Relaxed surfaces of Ca4YB3O10 (Cm)

Miller indices refer to the conventional cell with roughly a = 8.1 Å, b = 16.0 Å, c = 3.5 Å, beta = 101.2°. A slab's termination, or an adsorbate's site, needn't be the most stable one. Unless it was free, the lattice is the bulk crystal's, which may come from another functional.

A (20-1) slab (12 B, 16 Ca, 40 O and 4 Y atoms), relaxed in r2SCAN with the first 36 atoms held:
72
Lattice="9.329 0 0 4.3724 8.2409 0 0 0 25.6544" pbc="T T F"
O 6.061 5.434 10.546
O 0.938 0.756 10.743
O 12.594 7.766 10.743
O 5.538 1.926 10.964
O 9.404 4.252 10.964
B 8.946 0.637 11.104
Y 7.156 3.612 11.23
Ca 3.878 5.586 11.368
Ca 6.95 7.433 11.368
Ca 1.755 2.757 11.613
Ca 10.443 7.983 11.613
O 8.342 1.64 11.837
B 4.425 2.135 11.767
B 9.741 5.332 11.767
O 4.052 3.409 12.115
O 8.791 6.259 12.115
O 3.673 1.078 12.213
O 11.028 5.502 12.213
O 7.096 3.713 13.441
O 4.3 6.045 13.639
O 6.346 7.276 13.639
O 6.573 0.206 13.86
O 10.439 2.531 13.86
B 5.024 7.157 14
Y 8.191 1.892 14.126
Ca 4.913 3.865 14.264
Ca 7.985 5.713 14.264
Ca 2.79 1.036 14.508
Ca 11.478 6.262 14.508
B 5.46 0.414 14.662
B 10.776 3.612 14.662
O 4.421 8.161 14.733
O 5.087 1.688 15.011
O 9.826 4.538 15.011
O 2.734 3.781 15.109
O 9.08 7.598 15.109
O 7.203 1.185 7.98
O 9.279 2.433 7.98
O 5.042 7.127 7.966
O 4.529 3.742 8.124
O 8.273 5.994 8.124
B 7.951 2.291 8.27
Y 6.097 5.374 8.382
Ca 1.514 0.867 8.483
Ca 12.226 7.31 8.483
Ca 5.12 1.629 8.758
Ca 9.863 4.482 8.758
B 3.363 3.86 8.85
B 8.715 7.079 8.85
O 7.321 3.339 8.984
O 2.841 5.094 9.191
O 7.87 8.118 9.191
O 2.699 2.736 9.295
O 10.019 7.139 9.295
O 8.146 1.967 16.381
O 5.341 4.319 16.606
O 7.383 5.547 16.606
O 2.129 0.728 16.75
O 12.061 6.702 16.75
Y 9.276 0.087 16.902
B 6.039 5.471 16.958
Ca 5.901 2.094 17.106
Ca 9.086 4.009 17.106
Ca 3.154 4.449 17.369
Ca 8.293 7.54 17.369
B 2.465 1.867 17.504
B 10.897 6.938 17.504
O 5.423 6.494 17.622
O 1.513 2.799 17.799
O 10.52 8.216 17.799
O 3.772 2.042 17.851
O 10.13 5.866 17.851

A (010) slab (6 B, 8 Ca, 20 O and 2 Y atoms), relaxed in r2SCAN:
36
Lattice="3.5238 0 0 -1.5676 7.9025 0 0 0 30.7001" pbc="T T F"
O 2.491 2.109 8.114
O 0.633 4.956 8.105
B 0.826 6.108 8.529
Ca 0.733 1.099 8.639
O 1.07 7.229 9.052
Ca 2.458 3.803 9.294
O 0.646 2.85 10.488
O 0.964 0.578 11.162
O -0.638 5.619 11.265
B 0.991 1.94 11.441
Y 1.136 6.921 11.48
O 1.335 2.409 12.692
Ca -0.466 3.963 12.911
O 1.372 7.667 13.621
O 1.25 5.298 13.909
B 1.659 6.534 14.369
Ca 1.187 1.057 14.496
O -0.432 2.722 15.131
O -1.215 6.673 15.569
Ca 0.403 5.008 16.204
B 2.443 2.583 16.331
O 2.034 1.347 16.791
O 2.156 3.716 17.079
Ca 0.318 0.012 17.789
O 0.551 6.361 18.008
Y 1.92 2.97 19.22
B 0.207 5.891 19.26
O 0.146 1.668 19.435
O 0.18 4.529 19.539
O -0.137 6.801 20.212
Ca 1.674 7.755 21.406
O 1.854 3.278 21.648
Ca -0.051 5.05 22.061
B 1.61 2.157 22.171
O 1.417 1.004 22.595
O 1.708 6.061 22.586

A (130) slab (9 B, 12 Ca, 30 O and 3 Y atoms), relaxed in r2SCAN with the first 20 atoms held:
54
Lattice="3.5238 0 0 1.1725 14.2976 0 0 0 28.4656" pbc="T T F"
Ca 3.7 2.443 11.978
O 1.997 7.807 12.069
Ca 1.957 5.561 12.716
Y 3.771 8.932 12.827
O 2.053 3.378 13.548
O 2.057 10.213 13.691
O 2.156 12.59 13.854
O 0.946 1.342 14.017
O 3.686 5.997 14.182
Ca 3.914 14.117 14.163
B 1.391 2.57 14.438
B 2.122 11.357 14.463
O 3.901 8.212 15.063
B 0.607 6.848 15.163
O 1.16 2.989 15.741
O 2.156 11.255 15.834
Ca 2.916 4.519 15.966
O 1.269 6.325 16.245
Ca 2.132 8.994 16.397
O 2.781 0.061 16.487
O 3.575 1.225 7.855
Ca 1.168 13.344 8.455
Y 1.82 2.297 8.586
O 3.619 3.699 9.214
O 1.236 11.365 9.332
O 3.885 6.097 9.511
O 3.899 9.087 9.57
Ca 2.124 7.628 9.736
O 2.908 13.811 9.729
B 3.74 4.856 10.017
B 4.132 10.349 9.999
O 1.926 1.651 10.732
B 2.171 0.283 10.786
O 3.712 4.647 11.401
O 3.807 10.666 11.357
Ca 2.076 12.133 11.52
O 4.019 14.029 11.819
Ca 3.903 12.085 17.097
Y 1.014 1.18 17.166
O 4.01 9.893 17.958
O 2.823 2.472 18.133
O 3.066 4.842 18.304
Ca 1.257 6.344 18.544
O 2.113 12.54 18.549
O 2.958 7.857 18.559
B 3.308 3.601 18.853
B 3.326 9.144 18.922
O 0.975 0.458 19.396
B 2.503 13.403 19.552
O 0.444 3.356 20.017
O 3.036 9.716 20.131
Ca 1.27 11.131 20.208
Ca 2.691 1.552 20.272
O 3.186 12.958 20.63

A (001) slab (9 B, 12 Ca, 30 O and 3 Y atoms), relaxed in r2SCAN with the first 18 atoms held:
54
Lattice="8.0565 0 0 4.0282 7.9944 0 0 0 25.0461" pbc="T T F"
O 3.626 0 11.106
Ca 4.105 2.925 11.278
Ca 8.133 5.07 11.278
B 4.967 0 11.439
O 5.63 1.194 11.604
O 9.658 6.801 11.604
O 8.206 2.765 12.077
O 4.178 5.23 12.077
Y 1.777 0 12.487
O 2.393 2.256 12.741
O 6.421 5.739 12.741
B 9.35 3.102 12.758
B 5.322 4.893 12.758
O 5.361 3.703 13.441
O 9.389 4.292 13.441
Ca 6.699 1.792 13.609
Ca 10.727 6.202 13.609
O 0.106 0 13.94
O 4.221 0 7.661
B 5.581 0 8.022
Ca 4.74 2.754 7.997
Ca 8.768 5.241 7.997
O 6.211 1.194 8.233
O 10.239 6.801 8.233
O 8.88 2.939 8.402
O 4.852 5.055 8.402
Y 2.587 0 9.182
B 1.896 3.182 9.198
B 5.924 4.812 9.198
O 2.97 2.279 9.275
O 6.998 5.715 9.275
O 5.987 3.626 9.89
O 10.016 4.369 9.89
Ca 7.42 1.794 10.086
Ca 3.392 6.2 10.086
O 0.818 0 10.371
O 2.942 0 14.448
B 4.256 0 14.848
Ca 3.413 2.974 14.931
Ca 7.441 5.021 14.931
O 4.926 1.193 15.048
O 8.954 6.802 15.048
O 7.662 2.629 15.507
O 3.634 5.365 15.507
Y 0.922 0 15.932
B 8.835 2.993 16.197
B 4.807 5.002 16.197
O 1.778 2.052 16.302
O 5.806 5.942 16.302
O 4.898 3.725 16.638
O 8.926 4.27 16.638
Ca 6.091 1.875 16.902
Ca 10.119 6.119 16.902
O 7.222 0 17.181
